Relaxed surfaces of TiSiAs (P4/nmm)

Miller indices refer to the conventional cell with roughly a = 3.5 Å, c = 7.6 Å. A slab's termination, or an adsorbate's site, needn't be the most stable one. Unless it was free, the lattice is the bulk crystal's, which may come from another functional.

A (001) slab with CO added as an adsorbate (As4COSi4Ti4), relaxed in RPBE with the first 8 atoms held:
14
Lattice="3.5015 3.5015 0 -3.5015 3.5015 0 0 0 20.7986" pbc="T T F"
As -0.875 2.626 6.28
As 2.626 2.626 6.28
Ti 0.875 0.875 7.112
Ti 0.875 4.377 7.112
Si -0.875 0.875 9.149
Si -2.626 2.626 9.149
Si 0.875 2.626 9.149
Si -0.875 4.377 9.149
Ti -0.876 2.627 11.142
Ti 2.625 2.627 11.252
As 0.874 0.875 11.95
As 0.874 4.377 11.948
C 2.621 2.633 13.398
O 2.62 2.635 14.554
